Relaxed structures: P63/mmc Ta2GaC(0001) on Pnma Pt2Ge3(100)

8 cells of Ta2GaC(0001) on 3 of Pt2Ge3(100), with [11-20] along [001]; the film is strained by +0.2% and −4.0% in the plane and +1.7% along its normal. The learned potential PET-MAD placed the film on the substrate, for up to three pairs of terminations. DFT then relaxed up to 6 Å on each side of the interface, with the rest of the substrate held and the rest of the film rigid, and the same atoms of each slab alone.

The interface (16 C, 16 Ga, 36 Ge, 24 Pt and 32 Ta atoms), relaxed in r2SCAN+rVV10:
124
Lattice="0 6.2045 0 -10.3022 0 0 0 0 43.2" pbc="T T F"
Ge -7.721 0.494 7.456
Ge -4.287 0.494 7.456
Ge -0.853 0.494 7.456
Ge -9.439 3.519 8.116
Ge -6.005 3.519 8.116
Ge -2.571 3.519 8.116
Pt -9.438 1.177 9.21
Pt -6.004 1.177 9.21
Pt -2.57 1.177 9.21
Pt -7.721 4.952 9.337
Pt -4.287 4.952 9.337
Pt -0.853 4.952 9.337
Ge -7.723 2.698 10.399
Ge -4.289 2.698 10.399
Ge -0.855 2.698 10.399
Ge -9.438 5.645 11.098
Ge -6.004 5.645 11.098
Ge -2.57 5.645 11.098
Pt -9.444 1.806 12.085
Pt -6.01 1.806 12.085
Pt -2.576 1.806 12.085
Ge -9.444 4.088 13.068
Ge -6.01 4.088 13.068
Ge -2.576 4.088 13.068
Ge -7.727 0.985 13.672
Ge -4.293 0.985 13.672
Ge -0.859 0.985 13.672
Pt -7.727 4.912 14.672
Pt -4.293 4.912 14.672
Pt -0.859 4.912 14.672
Ge -7.727 2.555 15.627
Ge -4.293 2.555 15.627
Ge -0.859 2.555 15.627
Ge -9.444 5.824 16.306
Ge -6.01 5.824 16.306
Ge -2.576 5.824 16.306
Pt -9.444 1.886 17.353
Pt -6.01 1.886 17.353
Pt -2.576 1.886 17.353
Pt -7.742 4.307 17.639
Pt -4.297 4.287 17.561
Pt -0.816 4.313 17.62
Ge -4.307 0.355 18.458
Ge -7.722 0.387 18.68
Ge -0.894 0.389 18.703
Ge -9.431 3.486 19.311
Ge -2.573 3.805 19.282
Ge -5.982 3.826 19.384
Pt -5.8 1.362 20.142
Pt -2.793 1.402 20.061
Pt -9.469 0.9 20.375
Pt -5.727 5.055 21.66
Pt -9.464 3.317 21.831
Pt -2.702 4.162 21.782
Ge -0.493 5.424 21.85
Ge -7.452 1.81 21.902
Ge -1.238 1.86 21.912
Ge -8.083 5.446 21.863
Ge -3.698 0.271 22.008
Ge -4.845 2.784 21.962
Ta -6.71 0.158 24.128
Ta -1.537 0.162 24.116
Ta -6.652 3.28 24.099
Ta -4.14 4.81 24.147
Ta -9.241 1.728 24.165
Ta -4.115 1.706 24.244
Ta -1.495 3.273 24.162
Ta -9.277 4.837 24.217
C -10.109 0.185 25.424
C -4.956 0.165 25.421
C -7.527 1.735 25.404
C -2.359 1.733 25.413
C -10.083 3.245 25.424
C -4.965 3.29 25.437
C -7.517 4.837 25.408
C -2.386 4.821 25.394
Ta -8.361 0.184 26.696
Ta -3.202 0.157 26.679
Ta -5.802 1.727 26.68
Ta -0.64 1.72 26.684
Ta -8.353 3.289 26.68
Ta -3.218 3.284 26.69
Ta -5.797 4.84 26.69
Ta -0.644 4.822 26.681
Ga -6.619 0.175 28.875
Ga -1.468 0.175 28.875
Ga -9.195 1.726 28.875
Ga -4.044 1.726 28.875
Ga -6.619 3.277 28.875
Ga -1.468 3.277 28.875
Ga -9.195 4.829 28.875
Ga -4.044 4.829 28.875
Ta -8.378 0.176 31.05
Ta -3.227 0.176 31.05
Ta -5.802 1.728 31.05
Ta -0.651 1.728 31.05
Ta -8.378 3.279 31.05
Ta -3.227 3.279 31.05
Ta -5.802 4.83 31.05
Ta -0.651 4.83 31.05
C -10.104 0.175 32.334
C -4.953 0.175 32.334
C -7.528 1.727 32.334
C -2.377 1.727 32.334
C -10.104 3.278 32.334
C -4.953 3.278 32.334
C -7.528 4.829 32.334
C -2.377 4.829 32.334
Ta -6.683 0.177 33.601
Ta -1.532 0.177 33.601
Ta -9.258 1.728 33.601
Ta -4.107 1.728 33.601
Ta -6.683 3.279 33.601
Ta -1.532 3.279 33.601
Ta -9.258 4.831 33.601
Ta -4.107 4.831 33.601
Ga -8.391 0.175 35.769
Ga -3.24 0.175 35.769
Ga -5.816 1.726 35.769
Ga -0.665 1.726 35.769
Ga -8.391 3.278 35.769
Ga -3.24 3.278 35.769
Ga -5.816 4.829 35.769
Ga -0.665 4.829 35.769

The strained slab of P63/mmc Ta2GaC(0001) alone (16 C, 16 Ga and 32 Ta atoms), relaxed in r2SCAN+rVV10:
64
Lattice="0 6.2045 0 -10.3022 0 0 0 0 25.6" pbc="T T F"
Ta -6.624 0.277 7.037
Ta -1.473 0.277 7.037
Ta -9.2 1.828 7.037
Ta -4.049 1.828 7.037
Ta -6.624 3.379 7.037
Ta -1.473 3.379 7.037
Ta -9.2 4.931 7.037
Ta -4.049 4.931 7.037
C -10.039 0.277 8.249
C -4.888 0.277 8.249
C -7.464 1.828 8.249
C -2.312 1.828 8.249
C -10.039 3.379 8.249
C -4.888 3.379 8.249
C -7.464 4.931 8.249
C -2.312 4.931 8.249
Ta -8.306 0.277 9.525
Ta -3.154 0.277 9.525
Ta -5.73 1.828 9.525
Ta -0.579 1.828 9.525
Ta -8.306 3.38 9.525
Ta -3.154 3.38 9.525
Ta -5.73 4.931 9.525
Ta -0.579 4.931 9.525
Ga -6.559 0.277 11.72
Ga -1.408 0.277 11.72
Ga -9.134 1.828 11.72
Ga -3.983 1.828 11.72
Ga -6.559 3.379 11.72
Ga -1.408 3.379 11.72
Ga -9.134 4.93 11.72
Ga -3.983 4.93 11.72
Ta -8.317 0.278 13.895
Ta -3.166 0.278 13.895
Ta -5.742 1.829 13.895
Ta -0.591 1.829 13.895
Ta -8.317 3.38 13.895
Ta -3.166 3.38 13.895
Ta -5.742 4.931 13.895
Ta -0.591 4.931 13.895
C -10.043 0.277 15.179
C -4.892 0.277 15.179
C -7.468 1.828 15.179
C -2.317 1.828 15.179
C -10.043 3.38 15.179
C -4.892 3.38 15.179
C -7.468 4.931 15.179
C -2.317 4.931 15.179
Ta -6.623 0.279 16.445
Ta -1.472 0.279 16.445
Ta -9.198 1.83 16.445
Ta -4.047 1.83 16.445
Ta -6.623 3.381 16.445
Ta -1.472 3.381 16.445
Ta -9.198 4.932 16.445
Ta -4.047 4.932 16.445
Ga -8.331 0.277 18.613
Ga -3.18 0.277 18.613
Ga -5.755 1.828 18.613
Ga -0.604 1.828 18.613
Ga -8.331 3.379 18.613
Ga -3.18 3.379 18.613
Ga -5.755 4.93 18.613
Ga -0.604 4.93 18.613

The interface (16 C, 16 Ga, 36 Ge, 24 Pt and 32 Ta atoms), relaxed in r2SCAN+rVV10:
124
Lattice="0 6.2045 0 -10.3022 0 0 0 0 43.2" pbc="T T F"
Pt -9.442 1.906 7.216
Pt -6.008 1.906 7.216
Pt -2.574 1.906 7.216
Ge -9.443 4.194 7.87
Ge -6.009 4.194 7.87
Ge -2.575 4.194 7.87
Ge -7.725 0.984 8.572
Ge -4.291 0.984 8.572
Ge -0.857 0.984 8.572
Pt -7.726 4.91 9.541
Pt -4.292 4.91 9.541
Pt -0.858 4.91 9.541
Ge -7.726 2.553 10.517
Ge -4.292 2.553 10.517
Ge -0.858 2.553 10.517
Ge -9.441 5.805 11.209
Ge -6.007 5.805 11.209
Ge -2.573 5.805 11.209
Pt -9.444 1.886 12.236
Pt -6.01 1.886 12.236
Pt -2.576 1.886 12.236
Pt -7.727 4.319 12.456
Pt -4.293 4.319 12.456
Pt -0.859 4.319 12.456
Ge -7.727 0.381 13.503
Ge -4.293 0.381 13.503
Ge -0.859 0.381 13.503
Ge -9.444 3.65 14.182
Ge -6.01 3.65 14.182
Ge -2.576 3.65 14.182
Pt -9.444 1.293 15.137
Pt -6.01 1.293 15.137
Pt -2.576 1.293 15.137
Ge -9.444 5.219 16.137
Ge -6.01 5.219 16.137
Ge -2.576 5.219 16.137
Ge -7.727 2.117 16.741
Ge -4.293 2.117 16.741
Ge -0.859 2.117 16.741
Pt -7.729 4.395 17.723
Pt -0.86 4.4 17.707
Pt -4.282 4.38 17.763
Ge -4.278 0.516 18.688
Ge -7.781 0.587 18.718
Ge -0.806 0.598 18.707
Ge -6.018 3.424 19.377
Ge -2.557 3.434 19.391
Ge -9.443 3.483 19.372
Pt -5.989 1.195 20.384
Pt -2.577 1.203 20.388
Pt -7.71 4.948 20.504
Pt -0.855 4.96 20.474
Pt -9.461 1.342 20.569
Pt -4.297 4.865 20.639
Ge -7.693 2.593 21.899
Ge -4.316 2.687 21.928
Ge -0.823 2.733 21.922
Ge -6.023 5.586 22.227
Ge -2.54 5.572 22.205
Ge -9.447 5.713 22.207
Ta -9.477 1.627 24.285
Ta -4.334 1.613 24.35
Ta -4.306 4.683 24.32
Ta -6.913 3.147 24.354
Ta -1.743 3.141 24.356
Ta -1.743 0.045 24.478
Ta -6.898 0.073 24.478
Ta -9.487 4.705 24.487
C -5.149 0.033 25.633
C -7.759 1.637 25.641
C -2.6 1.612 25.625
C -0.023 3.124 25.647
C -5.152 3.154 25.605
C -7.725 4.697 25.646
C -2.596 4.699 25.647
C -10.29 0.073 25.668
Ta -8.573 0.063 26.928
Ta -3.435 0.052 26.913
Ta -5.992 1.613 26.899
Ta -0.847 1.611 26.909
Ta -8.573 3.15 26.916
Ta -3.428 3.148 26.899
Ta -5.987 4.695 26.903
Ta -0.857 4.697 26.93
Ga -6.828 0.052 29.1
Ga -1.677 0.052 29.1
Ga -9.404 1.603 29.1
Ga -4.253 1.603 29.1
Ga -6.828 3.154 29.1
Ga -1.677 3.154 29.1
Ga -9.404 4.705 29.1
Ga -4.253 4.705 29.1
Ta -8.587 0.053 31.275
Ta -3.435 0.053 31.275
Ta -6.011 1.604 31.275
Ta -0.86 1.604 31.275
Ta -8.587 3.155 31.275
Ta -3.435 3.155 31.275
Ta -6.011 4.706 31.275
Ta -0.86 4.706 31.275
C -5.162 0.052 32.559
C -0.01 0.052 32.559
C -7.737 1.603 32.559
C -2.586 1.603 32.559
C -5.162 3.154 32.559
C -0.01 3.154 32.559
C -7.737 4.705 32.559
C -2.586 4.705 32.559
Ta -6.892 0.054 33.826
Ta -1.741 0.054 33.826
Ta -9.467 1.605 33.826
Ta -4.316 1.605 33.826
Ta -6.892 3.156 33.826
Ta -1.741 3.156 33.826
Ta -9.467 4.707 33.826
Ta -4.316 4.707 33.826
Ga -8.6 0.052 35.994
Ga -3.449 0.052 35.994
Ga -6.025 1.603 35.994
Ga -0.874 1.603 35.994
Ga -8.6 3.154 35.994
Ga -3.449 3.154 35.994
Ga -6.025 4.705 35.994
Ga -0.874 4.705 35.994
